Relaxed structures from a DFT study of these cases:
- an O vacancy with added H near the interface of amorphous HfO2 on amorphous InGa3Zn2O8
- an O vacancy near the interface of amorphous HfO2 on amorphous InGa3Zn2O8

They can include metastable forms and reference structures, such as a clean host or a free molecule. Learned potentials proposed many of the starting structures, and made any amorphous part.

A periodic cell (Ga30HHf40In10O159Zn20, charge +3), relaxed in r2SCAN:
260
Lattice="11 0 0 0 11 0 0 0 25.96" pbc="T T T"
O 6.278 8.457 0.038
O 0.553 1.308 0.34
Ga 0.799 4.831 0.285
Ga 1.812 9.326 0.571
O 4.351 0.016 0.657
O 4.4 5.847 0.664
O 0.596 7.97 0.792
O 3.476 8.509 0.924
Zn 4.809 1.941 1.016
O 10.241 5.818 0.993
In 9.64 2.45 1.06
O 7.693 10.001 1.355
O 1.823 5.513 1.722
Zn 7.249 0.843 1.78
O 7.115 5.814 1.791
Zn 7.072 7.958 1.803
In 9.787 9.864 1.838
O 1.014 10.364 1.906
Ga 1.381 1.312 2.089
O 3.149 2.039 2.127
Ga 4.542 9.775 2.099
O 6.301 2.531 2.187
O 0.588 3.07 2.291
Ga 0.534 6.794 2.31
O 9.044 7.82 2.265
O 9.343 0.903 2.483
Ga 8.894 5.639 2.521
In 3.497 6.777 2.458
O 8.934 3.751 2.572
Zn 2.636 3.841 2.684
Zn 5.97 4.435 2.703
O 5.264 8.073 2.884
O 5.772 0.019 3.064
O 1.735 7.884 3.171
O 4.206 4.914 3.379
O 3.339 10.188 3.425
Zn 4.051 1.016 3.642
O 10.583 5.841 3.584
Zn 7.801 2.707 3.727
Ga 1.531 9.69 3.71
Ga 0.144 4.084 3.808
O 1.213 0.789 4.013
O 10.355 9.663 3.977
O 8.156 6.158 4.238
In 10.149 0.807 4.51
O 1.866 4.251 4.539
In 9.114 7.989 4.463
Ga 6.772 10.671 4.543
O 6.511 3.782 4.711
Ga 5.531 7.865 4.732
O 7.163 8.909 4.726
O 8.051 1.048 4.913
O 3.503 6.929 4.875
O 10.228 2.986 4.969
Ga 3.381 5.093 5.146
O 3.747 1.931 5.241
Ga 7.271 5.235 5.511
O 1.748 9.422 5.598
O 5.95 6.453 5.801
In 2.016 1.129 6.008
Zn 5.106 3.008 5.973
O 6.026 0.227 6.129
Ga 2.856 8.089 6.123
O 4.667 8.697 6.339
O 9.818 7.941 6.428
O 10.972 0.316 6.492
Ga 10.56 3.44 6.72
Zn 0.122 9.317 6.656
Ga 7.58 1.204 6.811
O 4.039 4.555 6.79
O 8.193 5.073 7.091
O 10.787 5.199 7.136
Ga 4.913 10.317 7.206
O 6.397 2.546 7.312
O 1.119 2.592 7.271
O 9.222 2.302 7.447
O 3.24 0.016 7.487
Ga 9.324 6.521 7.494
Zn 5.765 7.287 7.492
O 8.535 10.727 7.561
O 2.186 7.492 7.738
Ga 10.092 0.696 8.112
Zn 1.107 5.892 8.244
O 7.604 7.489 8.204
Ga 7.784 9.31 8.486
In 7.849 3.613 8.633
O 0.566 9.84 8.626
O 6.007 9.916 8.649
Ga 4.299 4.745 8.669
Zn 1.867 2.701 8.942
Zn 5.506 1.849 9.009
O 4.665 6.677 8.967
Ga 2.36 10.354 8.96
O 3.845 2.966 9.109
O 10.398 6.927 9.1
O 7.385 1.7 9.422
O 6.107 4.566 9.379
Ga 2.958 7.429 9.481
O 2.484 5.535 9.657
O 3.55 9.195 9.799
O 9.381 4.21 9.914
Ga 10.835 8.682 9.889
O 9.029 9.267 9.914
O 2.026 0.819 9.971
O 10.096 1.04 9.952
In 6.481 6.4 10.245
O 4.942 0.704 10.469
Ga 9.771 5.872 10.526
Ga 5.194 9.892 10.51
O 1.391 7.883 10.633
Ga 8.351 1.032 10.745
O 1.408 3.231 10.729
O 6.334 8.433 10.784
Zn 0.585 0.347 11.107
In 3.466 2.021 11.091
O 8.376 6.8 11.208
Ga 8.077 8.674 11.421
In 10.474 3.099 11.517
Ga 2.051 4.888 11.485
O 0.05 5.283 11.718
O 7.68 10.652 11.748
O 3.706 3.984 11.827
O 10.958 9.596 11.829
O 8.642 2.309 12.009
O 5.664 6.137 12.173
Ga 1.069 8.072 12.485
O 5.088 9.763 12.582
O 3.009 1.063 12.841
O 0.179 1.312 12.785
O 2.184 6.379 12.801
Ga 5.025 4.617 12.867
Zn 5.683 7.812 13.037
O 7.649 8.546 13.334
Zn 10.164 10.659 13.301
O 1.247 3.768 13.407
O 10.601 7.383 13.435
Zn 3.457 10.246 13.428
Zn 7.91 2.944 13.589
Hf 6.903 10.396 13.619
O 5.989 3.291 13.78
O 9.375 4.335 13.876
Hf 0.06 5.416 13.853
Hf 1.713 1.984 14.048
O 2.128 8.702 13.976
O 8.556 0.114 14.412
O 4.209 5.193 14.512
Zn 9.12 7.721 14.628
Hf 3.074 6.867 14.666
O 4.898 7.877 14.846
O 10.935 10.434 15.073
O 2.761 10.935 15.138
O 1.484 5.742 15.333
O 5.708 10.545 15.311
O 8.405 2.438 15.47
O 3.152 2.735 15.539
Hf 5.067 3.765 15.614
O 0.538 1.907 15.742
O 9.898 6.092 15.686
Hf 9.726 0.953 16
Hf 8.79 4.368 15.954
O 6.825 4.997 15.952
O 7.921 8.225 16.036
Hf 1.356 9.461 16.002
H 6.562 1.628 16.433
Hf 5.996 8.722 16.431
Hf 4.043 0.383 16.531
O 2.582 7.737 16.554
O 5.661 1.861 16.717
O 10.869 8.193 16.814
O 10.789 4.085 16.955
Hf 1.67 3.017 17.145
Hf 0.54 6.244 17.084
O 4.906 4.278 17.523
O 2.148 10.489 17.547
O 9.687 10.48 17.467
O 5.353 7.224 17.64
O 4.569 9.735 17.562
Hf 8.964 8.562 17.833
O 3.339 1.881 17.923
O 9.441 1.903 17.851
O 8.28 4.321 17.894
O 1.997 4.853 17.986
Hf 6.623 5.564 18.03
O 7.141 9.662 18.063
Hf 3.514 7.987 18.462
O 0.898 1.867 18.629
O 8.056 6.893 18.674
Hf 9.987 3.666 18.92
O 10.621 5.761 18.887
Hf 5.058 2.826 18.964
O 1.549 7.522 18.966
Hf 10.018 0.505 19.191
Hf 2.515 0.521 19.374
Hf 6.465 10.9 19.54
O 10.017 8.438 19.574
O 4.606 0.793 19.671
O 6.824 2.017 19.651
O 6.099 4.589 19.732
O 3.748 6.374 19.68
Hf 1.677 5.62 19.947
O 3.184 9.422 19.983
O 0.701 10.7 20.018
O 8.396 10.814 20.229
O 0.651 3.926 20.338
O 8.814 4.521 20.346
O 9.786 2.093 20.468
Hf 9.366 6.501 20.482
O 4.049 3.402 20.551
Hf 0.837 8.747 20.582
O 2.281 1.605 21.138
O 6.144 9.802 21.125
Hf 7.427 3.336 21.243
O 0.328 6.774 21.258
O 7.979 7.704 21.338
Hf 4.636 5.353 21.356
Hf 0.454 2.335 21.571
O 2.554 5.579 21.77
Hf 4.245 9.064 21.923
Hf 8.205 9.613 21.935
O 5.203 7.225 22.026
O 10.328 9.47 21.988
O 6.555 4.929 22.143
O 2.223 8.427 22.134
Hf 4.048 2.099 22.223
O 6.08 2.156 22.428
O 4.085 0.013 22.501
O 9.102 5.793 22.494
O 8.526 2.93 22.921
O 4.144 4.048 23.012
Hf 7.24 6.692 23.035
O 0.362 3.522 23.135
Hf 1.55 6.732 23.148
O 0.432 0.958 23.23
O 7.326 8.694 23.595
O 8.752 10.774 23.55
Hf 9.539 4.441 23.945
Hf 10.742 10.159 23.852
O 0.268 8.178 23.997
O 4.264 8.972 23.996
O 3.11 1.742 24.093
Hf 7.039 2.216 24.389
O 3.082 6.431 24.367
O 5.793 6.01 24.51
O 6.041 0.314 24.583
O 0.262 5.786 24.567
Hf 3.904 10.88 24.601
Hf 1.18 2.24 24.688
O 8.473 6.404 24.796
O 1.887 10.254 24.948
Hf 4.082 4.562 24.954
O 8.004 3.848 25.195
Hf 7.51 10.047 25.217
O 5.378 3.026 25.391
Hf 4.643 7.508 25.376
O 10.613 3.503 25.527
O 2.267 3.85 25.514
Hf 10.14 7.353 25.471
O 9.63 9.429 25.574
O 8.133 1.225 25.838
Zn 7.086 5.38 25.914

A periodic cell (Ga30HHf40In10O159Zn20, charge +3), relaxed in r2SCAN:
260
Lattice="11 0 0 0 11 0 0 0 25.96" pbc="T T T"
O 6.261 8.467 0.042
O 0.537 1.311 0.345
Ga 0.783 4.827 0.295
Ga 1.805 9.33 0.568
O 4.336 0.016 0.654
O 4.397 5.858 0.667
O 0.568 7.993 0.81
O 3.466 8.509 0.923
Zn 4.803 1.941 1.01
O 10.234 5.82 0.996
In 9.628 2.452 1.06
O 7.695 9.999 1.35
O 1.821 5.525 1.719
Zn 7.246 0.84 1.776
O 7.111 5.817 1.794
Zn 7.07 7.966 1.802
In 9.79 9.861 1.829
O 1.02 10.374 1.904
Ga 1.38 1.32 2.086
O 3.148 2.046 2.125
Ga 4.54 9.775 2.095
O 6.297 2.53 2.185
O 0.592 3.085 2.283
Ga 0.535 6.803 2.314
O 9.037 7.821 2.266
O 9.345 0.901 2.479
Ga 8.89 5.645 2.522
In 3.498 6.783 2.461
O 8.935 3.755 2.578
Zn 2.635 3.847 2.683
Zn 5.971 4.434 2.702
O 5.267 8.077 2.884
O 5.775 0.018 3.059
O 1.738 7.888 3.178
O 4.208 4.915 3.377
O 3.344 10.192 3.424
Zn 4.056 1.021 3.635
O 10.582 5.849 3.585
Zn 7.797 2.705 3.719
Ga 1.535 9.697 3.706
Ga 0.146 4.093 3.805
O 1.22 0.796 4.009
O 10.367 9.663 3.969
O 8.159 6.162 4.242
In 10.156 0.807 4.501
O 1.867 4.263 4.54
In 9.126 7.991 4.461
Ga 6.778 10.669 4.535
O 6.516 3.78 4.714
Ga 5.545 7.859 4.73
O 7.173 8.908 4.727
O 8.058 1.05 4.903
O 3.519 6.933 4.871
O 10.246 2.983 4.965
Ga 3.389 5.097 5.144
O 3.75 1.936 5.235
Ga 7.28 5.232 5.513
O 1.773 9.438 5.598
O 5.952 6.443 5.8
In 2.03 1.117 6.007
Zn 5.111 3.003 5.978
O 6.036 0.232 6.121
Ga 2.879 8.1 6.116
O 4.689 8.698 6.343
O 9.847 7.945 6.42
O 10.986 0.306 6.48
Ga 10.584 3.44 6.713
Zn 0.154 9.312 6.664
Ga 7.587 1.217 6.796
O 4.035 4.548 6.79
O 8.212 5.08 7.091
O 10.807 5.198 7.122
Ga 4.939 10.317 7.209
O 6.406 2.549 7.315
O 1.121 2.565 7.288
O 9.229 2.311 7.428
O 3.271 0.025 7.491
Ga 9.347 6.527 7.485
Zn 5.795 7.285 7.491
O 8.549 10.746 7.548
O 2.218 7.484 7.727
Ga 10.111 0.719 8.082
Zn 1.137 5.889 8.22
O 7.634 7.501 8.175
Ga 7.826 9.314 8.455
In 7.876 3.624 8.631
O 0.624 9.814 8.621
O 6.046 9.919 8.648
Ga 4.302 4.737 8.665
Zn 5.524 1.87 9.031
Zn 1.881 2.681 8.957
O 4.692 6.676 8.964
Ga 2.398 10.359 8.966
O 3.857 2.961 9.131
O 10.438 6.912 9.091
O 7.402 1.731 9.435
O 6.113 4.552 9.369
Ga 2.99 7.432 9.469
O 2.518 5.527 9.634
O 3.594 9.197 9.789
O 10.137 1.016 9.915
O 9.422 4.161 9.93
Ga 10.892 8.665 9.887
O 9.075 9.228 9.882
O 2.068 0.814 9.991
In 6.459 6.368 10.268
O 4.969 0.706 10.489
Ga 9.802 5.835 10.494
Ga 5.234 9.9 10.485
O 1.451 7.867 10.637
Ga 8.42 1.069 10.714
O 1.434 3.232 10.739
O 6.34 8.421 10.81
Zn 0.602 0.342 11.092
In 3.487 2.022 11.129
O 8.38 6.742 11.156
Ga 8.127 8.606 11.359
Ga 2.074 4.907 11.455
In 10.54 3.116 11.622
O 0.098 5.324 11.698
O 7.735 10.649 11.657
O -0.001 9.577 11.804
O 3.7 3.993 11.862
O 8.719 2.27 12.042
O 5.649 6.133 12.194
Ga 1.129 8.082 12.492
O 5.138 9.793 12.641
O 0.236 1.263 12.789
O 2.217 6.373 12.821
O 3.066 1.087 12.907
Ga 5.004 4.628 12.932
Zn 5.692 7.827 13.011
O 7.729 8.517 13.268
Zn 10.236 10.623 13.311
O 1.146 3.728 13.404
O 10.642 7.416 13.432
Zn 7.892 3.018 13.532
Zn 3.511 10.277 13.52
Hf 7.018 10.366 13.477
O 5.983 3.273 13.766
O 9.325 4.438 13.809
Hf 0.055 5.443 13.841
O 2.174 8.716 13.994
Hf 1.73 1.982 14.091
O 8.599 0.071 14.4
O 4.227 5.17 14.578
Zn 9.162 7.728 14.631
Hf 3.088 6.817 14.689
O 4.913 7.925 14.822
O 10.976 10.427 15.09
O 2.84 10.952 15.244
O 1.474 5.718 15.33
O 5.921 10.638 15.337
O 8.516 2.467 15.36
O 3.045 2.819 15.576
Hf 5.103 3.622 15.667
O 9.911 6.095 15.675
H 6.333 0.388 15.816
O 0.522 1.888 15.758
Hf 8.794 4.367 15.928
O 6.822 4.941 15.947
Hf 9.715 0.957 15.992
O 7.938 8.181 16.022
Hf 1.402 9.478 16.011
Hf 5.994 8.616 16.434
O 2.544 7.692 16.569
O 5.461 1.843 16.737
Hf 3.958 0.445 16.8
O 10.872 8.21 16.813
O 10.753 4.093 16.957
Hf 1.606 3.07 17.138
Hf 0.539 6.265 17.082
O 4.489 9.593 17.405
O 4.898 4.31 17.522
O 9.659 10.478 17.47
O 5.358 7.173 17.647
O 2.085 10.528 17.623
O 9.364 1.907 17.833
Hf 8.974 8.555 17.818
O 8.278 4.312 17.878
O 3.148 2.033 18.049
O 1.968 4.891 17.988
Hf 6.632 5.527 18.027
O 7.108 9.64 18.02
Hf 3.496 7.963 18.467
O 0.764 1.862 18.671
O 8.047 6.893 18.665
Hf 5.038 2.796 18.875
Hf 9.953 3.661 18.92
O 10.601 5.762 18.885
O 1.53 7.524 18.975
Hf 9.992 0.531 19.172
O 4.569 0.612 19.2
Hf 2.402 0.576 19.431
Hf 6.474 10.87 19.492
O 10.01 8.424 19.569
O 6.74 1.96 19.697
O 6.095 4.55 19.717
O 3.728 6.339 19.672
Hf 1.639 5.617 19.951
O 3.158 9.405 19.988
O 0.644 10.713 20.084
O 8.396 10.781 20.214
O 0.615 3.923 20.346
O 8.775 4.526 20.34
O 9.702 2.104 20.482
Hf 9.34 6.504 20.472
O 4.107 3.308 20.565
Hf 0.819 8.74 20.585
O 6.103 9.813 21.094
O 2.255 1.638 21.181
Hf 7.393 3.321 21.232
Hf 4.619 5.338 21.334
O 0.308 6.773 21.264
O 7.948 7.707 21.326
Hf 0.39 2.335 21.578
O 2.535 5.563 21.764
Hf 4.225 9.068 21.906
Hf 8.184 9.614 21.929
O 5.17 7.215 22.004
O 10.294 9.438 22.003
O 6.532 4.929 22.131
O 2.203 8.424 22.141
Hf 4.031 2.143 22.287
O 4.068 0.035 22.477
O 6.059 2.166 22.468
O 9.076 5.8 22.491
O 8.501 2.943 22.926
O 4.121 4.077 23.029
Hf 7.215 6.693 23.022
O 0.33 3.524 23.135
Hf 1.537 6.727 23.148
O 0.403 0.958 23.237
O 8.731 10.775 23.545
O 7.29 8.698 23.585
Hf 10.721 10.15 23.849
Hf 9.515 4.451 23.945
O 0.271 8.176 24.011
O 4.254 8.979 23.983
O 3.089 1.744 24.133
Hf 7.029 2.227 24.399
O 3.064 6.438 24.377
O 5.778 6.022 24.508
O 6.025 0.319 24.591
O 0.246 5.784 24.568
Hf 3.893 10.88 24.598
Hf 1.153 2.241 24.691
O 8.458 6.418 24.792
O 1.877 10.255 24.946
Hf 4.062 4.578 24.976
O 7.988 3.86 25.206
Hf 7.496 10.048 25.211
O 5.361 3.038 25.395
Hf 4.631 7.52 25.368
O 10.593 3.506 25.527
O 2.246 3.854 25.517
Hf 10.13 7.35 25.472
O 9.614 9.427 25.563
O 8.126 1.227 25.84
Zn 7.072 5.399 25.914

A periodic cell (Ga30HHf40In10O159Zn20, charge +3), relaxed in r2SCAN:
260
Lattice="11 0 0 0 11 0 0 0 25.96" pbc="T T T"
O 6.276 8.456 0.035
O 0.547 1.302 0.339
Ga 0.795 4.822 0.283
Ga 1.81 9.32 0.567
O 4.342 0.011 0.652
O 4.402 5.848 0.663
O 0.585 7.973 0.8
O 3.475 8.504 0.92
Zn 4.806 1.935 1.009
O 10.241 5.811 0.989
In 9.638 2.448 1.057
O 7.697 9.995 1.349
O 1.825 5.512 1.716
Zn 7.25 0.837 1.775
O 7.115 5.811 1.787
Zn 7.072 7.958 1.8
In 9.79 9.856 1.831
O 1.019 10.362 1.903
Ga 1.382 1.31 2.085
O 3.15 2.039 2.126
Ga 4.54 9.773 2.096
O 6.299 2.527 2.184
O 0.59 3.071 2.285
Ga 0.537 6.791 2.309
O 9.041 7.814 2.266
O 9.345 0.897 2.479
Ga 8.893 5.639 2.518
In 3.498 6.778 2.454
O 8.935 3.748 2.573
Zn 2.638 3.841 2.683
Zn 5.968 4.434 2.696
O 5.264 8.073 2.882
O 5.773 0.017 3.06
O 1.738 7.88 3.173
O 4.207 4.919 3.379
O 3.341 10.187 3.425
Zn 4.053 1.016 3.64
O 10.583 5.839 3.581
Zn 7.793 2.706 3.72
Ga 1.532 9.688 3.707
Ga 0.145 4.083 3.804
O 1.214 0.788 4.009
O 10.359 9.66 3.973
O 8.157 6.157 4.235
In 10.15 0.806 4.504
O 1.868 4.256 4.537
In 9.114 7.989 4.461
Ga 6.771 10.67 4.54
O 6.509 3.78 4.713
Ga 5.529 7.865 4.731
O 7.163 8.908 4.726
O 8.052 1.049 4.909
O 3.508 6.936 4.882
O 10.236 2.984 4.969
Ga 3.382 5.099 5.146
O 3.748 1.925 5.243
Ga 7.272 5.235 5.507
O 1.753 9.432 5.6
O 5.952 6.454 5.8
In 2.017 1.115 6.004
Zn 5.103 3.007 5.979
O 6.031 0.226 6.13
Ga 2.862 8.099 6.128
O 4.674 8.703 6.346
O 9.82 7.946 6.428
O 10.967 0.313 6.488
Ga 10.571 3.441 6.718
Zn 0.127 9.319 6.66
Ga 7.584 1.21 6.803
O 4.037 4.558 6.793
O 8.199 5.083 7.086
O 10.796 5.199 7.142
Ga 4.923 10.322 7.216
O 6.4 2.545 7.316
O 1.12 2.576 7.271
O 9.224 2.31 7.445
O 3.247 0.019 7.493
Ga 9.333 6.524 7.493
Zn 5.771 7.29 7.489
O 8.536 10.741 7.57
O 2.187 7.508 7.743
Ga 10.098 0.709 8.111
Zn 1.114 5.9 8.248
O 7.603 7.498 8.217
Ga 7.789 9.321 8.492
In 7.851 3.625 8.627
O 0.574 9.852 8.634
Ga 4.308 4.758 8.672
O 6.014 9.933 8.665
Zn 1.899 2.701 8.927
Zn 5.514 1.861 9.021
O 4.669 6.692 8.967
Ga 2.37 10.361 8.969
O 3.861 2.979 9.12
O 10.402 6.935 9.101
O 7.389 1.728 9.446
O 6.117 4.59 9.369
Ga 2.964 7.442 9.487
O 2.487 5.551 9.66
O 3.561 9.207 9.814
O 9.374 4.221 9.916
Ga 10.843 8.688 9.893
O 9.037 9.274 9.915
O 2.046 0.827 9.983
O 10.106 1.058 9.954
In 6.485 6.422 10.245
O 4.949 0.726 10.487
Ga 9.762 5.884 10.523
Ga 5.197 9.918 10.528
O 1.4 7.894 10.639
O 1.419 3.247 10.703
Ga 8.363 1.051 10.755
O 6.33 8.456 10.818
Zn 0.597 0.345 11.101
In 3.469 2.035 11.116
O 8.377 6.821 11.219
Ga 8.087 8.702 11.432
In 10.501 3.091 11.494
Ga 2.045 4.897 11.482
O 0.028 5.287 11.721
O 3.699 4.005 11.828
O 10.968 9.603 11.834
O 7.718 10.668 11.764
O 8.672 2.32 12.03
O 5.659 6.157 12.165
Ga 1.095 8.099 12.496
O 5.115 9.822 12.618
O 0.21 1.318 12.771
O 2.17 6.39 12.804
O 3.039 1.099 12.894
Ga 4.995 4.66 12.889
Zn 5.683 7.85 13.004
O 7.664 8.579 13.348
Zn 10.205 10.683 13.306
O 1.222 3.778 13.361
O 10.621 7.39 13.431
Zn 7.839 3.076 13.497
Zn 3.514 10.305 13.544
Hf 6.925 10.425 13.646
O 5.967 3.326 13.772
Hf 0.054 5.416 13.849
O 9.389 4.253 13.96
O 2.166 8.736 13.988
Hf 1.722 2.022 14.065
O 8.608 0.15 14.421
O 4.196 5.201 14.516
Zn 9.165 7.785 14.616
Hf 3.068 6.842 14.664
O 4.895 7.858 14.812
O 10.986 10.425 15.085
O 1.454 5.721 15.32
O 2.863 10.994 15.275
O 5.794 10.507 15.353
O 8.229 2.429 15.514
O 3.027 2.901 15.53
O 0.483 1.922 15.719
Hf 5.031 3.701 15.656
O 9.891 6.13 15.68
Hf 9.755 0.886 16.017
H 7.428 2.161 16.018
Hf 8.795 4.465 15.976
O 6.834 5.012 15.955
O 7.967 8.201 16.031
Hf 1.433 9.476 16.016
Hf 6.005 8.636 16.378
O 2.547 7.678 16.558
Hf 4.205 0.383 16.7
O 5.558 1.95 16.671
O 10.897 8.212 16.812
O 10.745 4.099 16.956
Hf 1.631 3.061 17.122
Hf 0.567 6.28 17.09
O 4.527 9.545 17.44
O 4.886 4.35 17.524
O 9.727 10.458 17.463
O 5.371 7.175 17.643
O 2.129 10.445 17.629
O 9.389 1.879 17.825
Hf 8.98 8.539 17.829
O 8.258 4.275 17.895
O 3.209 2.018 17.96
O 1.981 4.882 17.971
Hf 6.616 5.556 18.041
O 7.155 9.627 18.041
Hf 3.526 7.953 18.456
O 0.815 1.825 18.616
O 8.077 6.874 18.665
Hf 5.065 2.797 18.84
Hf 9.965 3.65 18.918
O 10.616 5.754 18.883
O 1.55 7.512 18.971
O 4.644 0.604 19.087
Hf 10.043 0.51 19.18
Hf 2.465 0.553 19.332
Hf 6.525 10.864 19.495
O 10.033 8.42 19.574
O 6.769 1.964 19.687
O 6.109 4.558 19.72
O 3.742 6.319 19.669
Hf 1.663 5.608 19.946
O 3.22 9.39 19.988
O 0.701 10.707 20.067
O 8.444 10.781 20.22
O 0.655 3.898 20.313
O 8.805 4.507 20.349
O 9.773 2.085 20.465
O 4.143 3.284 20.544
Hf 9.366 6.492 20.479
Hf 0.846 8.737 20.581
O 2.308 1.605 21.131
O 6.14 9.819 21.099
Hf 7.392 3.322 21.231
Hf 4.631 5.326 21.329
O 0.33 6.761 21.26
O 7.972 7.7 21.325
Hf 0.459 2.31 21.557
O 2.55 5.546 21.762
Hf 4.251 9.06 21.896
Hf 8.215 9.606 21.931
O 5.192 7.206 21.995
O 10.328 9.438 21.998
O 6.544 4.923 22.135
O 2.225 8.413 22.133
Hf 4.047 2.124 22.272
O 4.098 0.023 22.476
O 6.075 2.152 22.461
O 9.094 5.792 22.49
O 8.511 2.93 22.914
O 4.133 4.059 23.018
Hf 7.231 6.688 23.021
O 0.354 3.502 23.117
Hf 1.554 6.719 23.141
O 0.439 0.943 23.223
O 8.757 10.765 23.547
O 7.311 8.692 23.581
Hf 9.535 4.43 23.929
Hf 10.749 10.143 23.85
O 0.284 8.166 24.004
O 4.266 8.967 23.981
O 3.103 1.731 24.121
Hf 7.041 2.217 24.394
O 3.08 6.426 24.369
O 5.79 6.013 24.505
O 6.04 0.308 24.59
O 0.26 5.772 24.558
Hf 3.909 10.868 24.593
Hf 1.17 2.231 24.685
O 8.469 6.411 24.787
O 1.886 10.244 24.943
Hf 4.077 4.568 24.965
O 8.005 3.85 25.194
Hf 7.512 10.04 25.21
O 5.374 3.028 25.39
Hf 4.642 7.51 25.367
O 10.608 3.496 25.518
O 2.261 3.844 25.511
Hf 10.142 7.339 25.464
O 9.631 9.417 25.566
O 8.137 1.22 25.838
Zn 7.09 5.388 25.907
